Relaxed surfaces of NbHf3C4 (Pm-3m)

Miller indices refer to the conventional cell with roughly a = 4.6 Å. A slab's termination, or an adsorbate's site, needn't be the most stable one. Unless it was free, the lattice is the bulk crystal's, which may come from another functional.

A (100) slab (8 C, 6 Hf and 2 Nb atoms), relaxed in r2SCAN with the first 8 atoms held:
16
Lattice="4.5967 0 0 0 4.5967 0 0 0 21.8951" pbc="T T F"
C 0 0 6.27
Hf 2.298 0 6.332
Hf 0 2.298 6.332
C 2.298 2.298 6.253
Nb 0 0 8.548
C 2.298 0 8.548
C 0 2.298 8.548
Hf 2.298 2.298 8.548
Hf 2.298 0 10.82
Hf 0 2.298 10.82
C 0 0 10.877
C 2.298 2.298 10.873
Nb 0 0 12.972
Hf 2.298 2.298 13.091
C 2.298 0 13.155
C 0 2.298 13.155

A (100) slab (8 C, 6 Hf and 2 Nb atoms), relaxed in r2SCAN with the first 8 atoms held:
16
Lattice="4.5967 0 0 0 4.5967 0 0 0 21.8951" pbc="T T F"
C 2.298 0 6.239
C 0 2.298 6.239
Hf 2.298 2.298 6.303
Nb 0 0 6.428
C 0 0 8.548
Hf 2.298 0 8.548
Hf 0 2.298 8.548
C 2.298 2.298 8.548
Nb 0 0 10.81
Hf 2.298 2.298 10.834
C 2.298 0 10.853
C 0 2.298 10.853
C 0 0 13.124
Hf 2.298 0 13.06
Hf 0 2.298 13.06
C 2.298 2.298 13.126

A (100) slab with H added as an adsorbate (16 C, 1 H, 12 Hf and 4 Nb atoms), relaxed in r2SCAN with the first 16 atoms held:
33
Lattice="4.5967 4.5967 0 -4.5967 4.5967 0 0 0 21.8951" pbc="T T F"
C 0 2.298 6.239
C -2.298 4.597 6.239
C 2.298 4.597 6.239
C 0 6.895 6.239
Hf -2.298 2.298 6.303
Hf 2.298 2.298 6.303
Nb 0 0 6.428
Nb 0 4.597 6.428
C 0 0 8.548
C -2.298 2.298 8.548
Hf 0 2.298 8.548
C 2.298 2.298 8.548
Hf -2.298 4.597 8.548
C 0 4.597 8.548
Hf 2.298 4.597 8.548
Hf 0 6.895 8.548
Nb 0 0 10.794
Hf -2.298 2.298 10.796
Hf 2.299 2.298 10.819
Nb 0.001 4.596 10.794
C 0.005 2.298 10.861
C -2.298 4.601 10.861
C 2.299 4.592 10.861
C -0.004 6.895 10.861
Hf -0.038 2.298 13.039
Hf -2.298 4.557 13.039
Hf 2.299 4.635 13.039
Hf 0.04 6.894 13.039
C -2.297 2.297 13.128
C -4.595 4.595 13.149
C 0.002 4.595 13.149
C -2.297 6.894 13.176
H 2.289 2.308 14.297

A (100) slab with H added as an adsorbate (16 C, 1 H, 12 Hf and 4 Nb atoms), relaxed in r2SCAN with the first 16 atoms held:
33
Lattice="4.5967 4.5967 0 -4.5967 4.5967 0 0 0 21.8951" pbc="T T F"
C 0 0 6.27
C -2.298 2.298 6.253
Hf 0 2.298 6.332
C 2.298 2.298 6.253
Hf -2.298 4.597 6.332
C 0 4.597 6.27
Hf 2.298 4.597 6.332
Hf 0 6.895 6.332
Nb 0 0 8.548
Hf -2.298 2.298 8.548
C 0 2.298 8.548
Hf 2.298 2.298 8.548
C -2.298 4.597 8.548
Nb 0 4.597 8.548
C 2.298 4.597 8.548
C 0 6.895 8.548
Hf 0 2.298 10.827
Hf -2.298 4.597 10.813
Hf 2.299 4.597 10.813
Hf 0 6.895 10.795
C 0 0.002 10.872
C -2.289 2.298 10.877
C 2.289 2.298 10.877
C 0 4.594 10.872
Nb 0 4.681 12.951
Nb 0 9.109 12.951
C -2.298 4.597 13.148
C 2.299 4.597 13.148
Hf -2.284 6.895 13.063
Hf 2.285 6.895 13.063
C 0.001 2.298 13.203
C 0.001 6.895 13.151
H 0.002 2.298 14.324
